Relaxed surfaces of NiSi (P213)

Miller indices refer to the conventional cell with roughly a = 4.5 Å. A slab's termination, or an adsorbate's site, needn't be the most stable one. Unless it was free, the lattice is the bulk crystal's, which may come from another functional.

A (201) slab (20 Ni and 20 Si atoms), relaxed in RPBE:
40
Lattice="4.5491 0 0 0 10.172 0 0 0 22.7422" pbc="T T F"
Si 2.689 3.492 7.027
Si 1.829 0.875 7.113
Ni 1.725 8.608 7.236
Si 4.033 9.431 7.204
Ni 2.715 5.869 7.342
Si 0.395 6.692 7.407
Ni 0.478 4.33 7.545
Ni 4.076 1.688 7.683
Si 2.77 7.57 8.965
Ni 1.795 2.425 9.136
Si 1.844 4.896 9.299
Ni 2.783 9.986 9.272
Si 4.083 3.285 9.41
Si 0.474 0.534 9.543
Ni 0.473 8.315 9.525
Ni 4.103 5.73 9.697
Si 2.738 1.441 11.062
Ni 1.864 6.497 11.092
Ni 2.742 3.868 11.301
Si 1.881 8.967 11.27
Ni 0.468 2.235 11.441
Si 4.156 7.308 11.472
Ni 4.138 9.779 11.65
Si 0.464 4.662 11.681
Ni 1.828 0.373 13.045
Si 2.748 5.569 13.199
Ni 2.748 7.961 13.217
Si 1.808 2.818 13.333
Si 4.118 1.207 13.443
Ni 0.508 6.289 13.47
Ni 4.07 3.678 13.606
Si 0.496 8.705 13.777
Ni 1.801 4.415 15.059
Ni 2.753 1.773 15.197
Si 2.67 9.584 15.336
Ni 0.441 0.234 15.4
Si 1.759 6.844 15.538
Ni 4 7.668 15.506
Si 4.103 5.228 15.629
Si 0.414 2.611 15.715

A (201) slab with H added as an adsorbate (1 H, 40 Ni and 40 Si atoms), relaxed in RPBE with the first 40 atoms held:
81
Lattice="9.0981 0 0 0 10.172 0 0 0 22.7422" pbc="T T F"
Si 2.689 3.492 5.777
Si 7.238 3.492 5.777
Si 1.829 0.875 5.863
Si 6.378 0.875 5.863
Ni 1.725 8.608 5.986
Ni 6.274 8.608 5.986
Si 4.033 9.431 5.954
Si 8.582 9.431 5.954
Ni 2.715 5.869 6.092
Ni 7.264 5.869 6.092
Si 0.395 6.692 6.157
Si 4.944 6.692 6.157
Ni 0.478 4.33 6.295
Ni 5.027 4.33 6.295
Ni 4.076 1.688 6.433
Ni 8.625 1.688 6.433
Si 2.77 7.57 7.715
Si 7.319 7.57 7.715
Ni 1.795 2.425 7.886
Ni 6.344 2.425 7.886
Si 1.844 4.896 8.049
Si 6.393 4.896 8.049
Ni 2.783 9.986 8.022
Ni 7.332 9.986 8.022
Si 4.083 3.285 8.16
Si 8.632 3.285 8.16
Si 0.474 0.534 8.293
Si 5.023 0.534 8.293
Ni 0.473 8.315 8.275
Ni 5.022 8.315 8.275
Ni 4.103 5.73 8.447
Ni 8.652 5.73 8.447
Si 2.738 1.441 9.812
Si 7.287 1.441 9.812
Ni 1.864 6.497 9.842
Ni 6.413 6.497 9.842
Si 1.881 8.967 10.02
Si 6.431 8.967 10.02
Ni 2.742 3.868 10.051
Ni 7.292 3.868 10.051
Ni 0.474 2.241 10.192
Ni 5.014 2.248 10.202
Si 4.159 7.306 10.223
Si 8.696 7.312 10.216
Si 0.456 4.665 10.43
Ni 4.141 9.78 10.406
Ni 8.687 9.778 10.392
Si 5.008 4.662 10.474
Ni 1.831 0.383 11.791
Ni 6.381 0.372 11.797
Si 2.706 5.559 11.899
Si 7.275 5.564 11.94
Ni 7.288 7.946 11.974
Ni 2.741 7.953 11.954
Si 1.81 2.822 12.094
Si 6.359 2.821 12.084
Si 4.124 1.223 12.194
Si 8.671 1.207 12.179
Ni 0.488 6.312 12.206
Ni 5.02 6.284 12.257
Ni 8.611 3.683 12.357
Ni 4.054 3.737 12.489
Si 0.498 8.716 12.506
Si 5.049 8.695 12.495
Ni 6.357 4.42 13.802
Ni 1.723 4.45 13.772
Ni 7.317 1.745 13.944
Ni 2.767 1.762 13.953
Ni 0.44 0.229 14.141
Ni 4.989 0.195 14.139
Si 2.655 9.584 14.084
Si 7.223 9.56 14.1
Ni 4.013 7.711 14.249
Si 1.787 6.855 14.26
Si 6.333 6.851 14.298
Ni 8.581 7.68 14.254
Si 5.041 2.529 14.441
Si 0.428 2.598 14.448
Si 3.973 5.313 14.425
Si 8.612 5.251 14.375
H 4.086 4.975 15.885

A (201) slab with H added as an adsorbate (1 H, 40 Ni and 40 Si atoms), relaxed in RPBE with the first 40 atoms held:
81
Lattice="9.0981 0 0 0 10.172 0 0 0 22.7422" pbc="T T F"
Si 2.689 3.492 5.777
Si 7.238 3.492 5.777
Si 1.829 0.875 5.863
Si 6.378 0.875 5.863
Ni 1.725 8.608 5.986
Ni 6.274 8.608 5.986
Si 4.033 9.431 5.954
Si 8.582 9.431 5.954
Ni 2.715 5.869 6.092
Ni 7.264 5.869 6.092
Si 0.395 6.692 6.157
Si 4.944 6.692 6.157
Ni 0.478 4.33 6.295
Ni 5.027 4.33 6.295
Ni 4.076 1.688 6.433
Ni 8.625 1.688 6.433
Si 2.77 7.57 7.715
Si 7.319 7.57 7.715
Ni 1.795 2.425 7.886
Ni 6.344 2.425 7.886
Si 1.844 4.896 8.049
Si 6.393 4.896 8.049
Ni 2.783 9.986 8.022
Ni 7.332 9.986 8.022
Si 4.083 3.285 8.16
Si 8.632 3.285 8.16
Si 0.474 0.534 8.293
Si 5.023 0.534 8.293
Ni 0.473 8.315 8.275
Ni 5.022 8.315 8.275
Ni 4.103 5.73 8.447
Ni 8.652 5.73 8.447
Si 2.738 1.441 9.812
Si 7.287 1.441 9.812
Ni 1.864 6.497 9.842
Ni 6.413 6.497 9.842
Si 1.881 8.967 10.02
Si 6.431 8.967 10.02
Ni 2.742 3.868 10.051
Ni 7.292 3.868 10.051
Ni 0.471 2.24 10.195
Ni 5.019 2.231 10.195
Si 4.147 7.309 10.217
Si 8.705 7.308 10.218
Si 0.465 4.668 10.43
Si 5.013 4.662 10.437
Ni 4.13 9.779 10.382
Ni 8.686 9.78 10.4
Ni 1.818 0.385 11.781
Ni 6.373 0.382 11.824
Si 2.751 5.563 11.939
Si 7.295 5.567 11.957
Ni 2.743 7.965 11.994
Ni 7.299 7.96 11.962
Si 1.817 2.826 12.091
Si 6.361 2.82 12.077
Si 4.124 1.193 12.199
Si 8.668 1.223 12.185
Ni 0.514 6.301 12.235
Ni 5.049 6.31 12.233
Ni 4.078 3.673 12.369
Ni 8.628 3.685 12.351
Si 5.036 8.702 12.417
Si 0.484 8.715 12.516
Ni 1.825 4.435 13.815
Ni 6.344 4.383 13.823
Ni 2.761 1.758 13.941
Ni 7.313 1.786 13.954
Si 2.612 9.579 14.01
Ni 0.439 0.266 14.144
Si 7.286 9.609 14.059
Ni 5.014 0.116 14.182
Si 6.349 6.761 14.303
Si 1.799 6.879 14.292
Ni 8.543 7.666 14.256
Ni 4.094 7.78 14.297
Si 8.661 5.218 14.376
Si 4.129 5.264 14.385
Si 4.979 2.549 14.463
Si 0.427 2.635 14.469
H 4.891 8.942 15.185

A (201) slab with H added as an adsorbate (1 H, 40 Ni and 40 Si atoms), relaxed in RPBE with the first 40 atoms held:
81
Lattice="9.0981 0 0 0 10.172 0 0 0 22.7422" pbc="T T F"
Si 2.689 3.492 5.777
Si 7.238 3.492 5.777
Si 1.829 0.875 5.863
Si 6.378 0.875 5.863
Ni 1.725 8.608 5.986
Ni 6.274 8.608 5.986
Si 4.033 9.431 5.954
Si 8.582 9.431 5.954
Ni 2.715 5.869 6.092
Ni 7.264 5.869 6.092
Si 0.395 6.692 6.157
Si 4.944 6.692 6.157
Ni 0.478 4.33 6.295
Ni 5.027 4.33 6.295
Ni 4.076 1.688 6.433
Ni 8.625 1.688 6.433
Si 2.77 7.57 7.715
Si 7.319 7.57 7.715
Ni 1.795 2.425 7.886
Ni 6.344 2.425 7.886
Si 1.844 4.896 8.049
Si 6.393 4.896 8.049
Ni 2.783 9.986 8.022
Ni 7.332 9.986 8.022
Si 4.083 3.285 8.16
Si 8.632 3.285 8.16
Si 0.474 0.534 8.293
Si 5.023 0.534 8.293
Ni 0.473 8.315 8.275
Ni 5.022 8.315 8.275
Ni 4.103 5.73 8.447
Ni 8.652 5.73 8.447
Si 2.738 1.441 9.812
Si 7.287 1.441 9.812
Ni 1.864 6.497 9.842
Ni 6.413 6.497 9.842
Si 1.881 8.967 10.02
Si 6.431 8.967 10.02
Ni 2.742 3.868 10.051
Ni 7.292 3.868 10.051
Ni 0.464 2.229 10.184
Ni 5.019 2.233 10.191
Si 4.155 7.307 10.228
Si 8.705 7.314 10.218
Si 0.465 4.658 10.43
Si 5.012 4.668 10.431
Ni 4.137 9.773 10.402
Ni 8.689 9.778 10.398
Ni 1.83 0.373 11.795
Ni 6.383 0.38 11.795
Si 7.303 5.546 11.909
Si 2.742 5.563 11.929
Ni 2.748 7.955 11.986
Ni 7.301 7.954 11.97
Si 1.803 2.807 12.072
Si 6.357 2.828 12.085
Si 4.116 1.205 12.184
Si 8.666 1.205 12.192
Ni 0.5 6.298 12.224
Ni 4.067 3.665 12.336
Ni 5.068 6.306 12.254
Ni 8.621 3.675 12.364
Si 0.497 8.711 12.522
Si 5.043 8.713 12.503
Ni 1.789 4.408 13.79
Ni 6.327 4.454 13.828
Ni 2.758 1.777 13.944
Ni 7.308 1.8 13.948
Ni 0.448 0.242 14.147
Ni 4.994 0.241 14.13
Si 2.676 9.591 14.094
Si 7.245 9.624 14.102
Si 4.039 5.171 14.322
Si 6.373 6.811 14.268
Si 1.756 6.856 14.292
Ni 4.019 7.68 14.287
Ni 8.541 7.691 14.261
Si 8.667 5.239 14.377
Si 0.427 2.608 14.469
Si 4.973 2.602 14.453
H 5.278 7.441 15.366

A (201) slab with CO added as an adsorbate (1 C, 40 Ni, 1 O and 40 Si atoms), relaxed in RPBE with the first 40 atoms held:
82
Lattice="9.0981 0 0 0 10.172 0 0 0 22.7422" pbc="T T F"
Si 2.689 3.492 5.777
Si 7.238 3.492 5.777
Si 1.829 0.875 5.863
Si 6.378 0.875 5.863
Ni 1.725 8.608 5.986
Ni 6.274 8.608 5.986
Si 4.033 9.431 5.954
Si 8.582 9.431 5.954
Ni 2.715 5.869 6.092
Ni 7.264 5.869 6.092
Si 0.395 6.692 6.157
Si 4.944 6.692 6.157
Ni 0.478 4.33 6.295
Ni 5.027 4.33 6.295
Ni 4.076 1.688 6.433
Ni 8.625 1.688 6.433
Si 2.77 7.57 7.715
Si 7.319 7.57 7.715
Ni 1.795 2.425 7.886
Ni 6.344 2.425 7.886
Si 1.844 4.896 8.049
Si 6.393 4.896 8.049
Ni 2.783 9.986 8.022
Ni 7.332 9.986 8.022
Si 4.083 3.285 8.16
Si 8.632 3.285 8.16
Si 0.474 0.534 8.293
Si 5.023 0.534 8.293
Ni 0.473 8.315 8.275
Ni 5.022 8.315 8.275
Ni 4.103 5.73 8.447
Ni 8.652 5.73 8.447
Si 2.738 1.441 9.812
Si 7.287 1.441 9.812
Ni 1.864 6.497 9.842
Ni 6.413 6.497 9.842
Si 1.881 8.967 10.02
Si 6.431 8.967 10.02
Ni 2.742 3.868 10.051
Ni 7.292 3.868 10.051
Ni 0.467 2.234 10.19
Ni 5.013 2.232 10.187
Si 4.158 7.311 10.218
Si 8.691 7.314 10.24
Si 0.462 4.677 10.436
Si 5.014 4.663 10.422
Ni 4.142 9.775 10.394
Ni 8.683 9.767 10.409
Ni 1.837 0.377 11.79
Ni 6.381 0.373 11.783
Si 2.74 5.566 11.92
Si 7.281 5.558 11.934
Ni 2.753 7.958 11.963
Si 1.813 2.816 12.075
Si 6.352 2.819 12.073
Ni 7.331 7.962 12.075
Si 4.119 1.204 12.188
Si 8.671 1.209 12.184
Ni 5.05 6.3 12.21
Ni 4.073 3.675 12.34
Ni 8.624 3.671 12.336
Ni 0.465 6.328 12.29
Si 5.047 8.712 12.527
Si 0.507 8.719 12.552
Ni 1.806 4.427 13.791
Ni 6.338 4.416 13.8
Ni 2.763 1.796 13.946
Ni 7.311 1.799 13.936
Si 7.221 9.62 14.018
Ni 0.453 0.266 14.132
Ni 4.997 0.254 14.143
Si 2.694 9.619 14.089
Si 1.859 6.821 14.211
Si 6.284 6.84 14.282
Ni 4.009 7.701 14.274
Si 8.617 5.121 14.369
Si 4.101 5.225 14.367
Si 0.432 2.62 14.473
Si 4.964 2.62 14.464
Ni 8.595 7.715 14.493
C 8.77 7.898 16.277
O 8.88 8.011 17.421

A (201) slab with CO added as an adsorbate (1 C, 40 Ni, 1 O and 40 Si atoms), relaxed in RPBE with the first 40 atoms held:
82
Lattice="9.0981 0 0 0 10.172 0 0 0 22.7422" pbc="T T F"
Si 2.689 3.492 5.777
Si 7.238 3.492 5.777
Si 1.829 0.875 5.863
Si 6.378 0.875 5.863
Ni 1.725 8.608 5.986
Ni 6.274 8.608 5.986
Si 4.033 9.431 5.954
Si 8.582 9.431 5.954
Ni 2.715 5.869 6.092
Ni 7.264 5.869 6.092
Si 0.395 6.692 6.157
Si 4.944 6.692 6.157
Ni 0.478 4.33 6.295
Ni 5.027 4.33 6.295
Ni 4.076 1.688 6.433
Ni 8.625 1.688 6.433
Si 2.77 7.57 7.715
Si 7.319 7.57 7.715
Ni 1.795 2.425 7.886
Ni 6.344 2.425 7.886
Si 1.844 4.896 8.049
Si 6.393 4.896 8.049
Ni 2.783 9.986 8.022
Ni 7.332 9.986 8.022
Si 4.083 3.285 8.16
Si 8.632 3.285 8.16
Si 0.474 0.534 8.293
Si 5.023 0.534 8.293
Ni 0.473 8.315 8.275
Ni 5.022 8.315 8.275
Ni 4.103 5.73 8.447
Ni 8.652 5.73 8.447
Si 2.738 1.441 9.812
Si 7.287 1.441 9.812
Ni 1.864 6.497 9.842
Ni 6.413 6.497 9.842
Si 1.881 8.967 10.02
Si 6.431 8.967 10.02
Ni 2.742 3.868 10.051
Ni 7.292 3.868 10.051
Ni 0.469 2.242 10.199
Ni 5.021 2.227 10.197
Si 4.144 7.314 10.223
Si 8.707 7.309 10.213
Si 0.466 4.672 10.428
Si 5.011 4.665 10.44
Ni 4.129 9.777 10.38
Ni 8.69 9.784 10.392
Ni 1.814 0.392 11.774
Ni 6.372 0.384 11.843
Si 2.752 5.562 11.938
Si 7.291 5.569 11.95
Ni 2.746 7.969 12.022
Ni 7.308 7.959 11.954
Si 1.815 2.833 12.092
Si 6.358 2.823 12.079
Si 4.131 1.178 12.208
Si 8.661 1.232 12.182
Ni 0.517 6.306 12.239
Ni 5.041 6.321 12.241
Ni 8.63 3.696 12.349
Ni 4.076 3.664 12.363
Si 5.036 8.709 12.415
Si 0.473 8.72 12.512
Ni 1.845 4.44 13.821
Ni 6.338 4.386 13.826
Ni 2.768 1.762 13.935
Ni 7.314 1.808 13.958
Si 2.56 9.582 13.953
Si 7.309 9.624 14.032
Ni 0.426 0.295 14.142
Ni 5.015 0.079 14.27
Si 6.367 6.751 14.284
Si 1.795 6.88 14.318
Ni 8.541 7.667 14.259
Si 8.668 5.218 14.378
Si 4.134 5.258 14.396
Ni 4.118 7.822 14.37
Si 4.975 2.555 14.475
Si 0.421 2.659 14.477
C 4.772 9.019 15.783
O 4.847 9.032 16.955
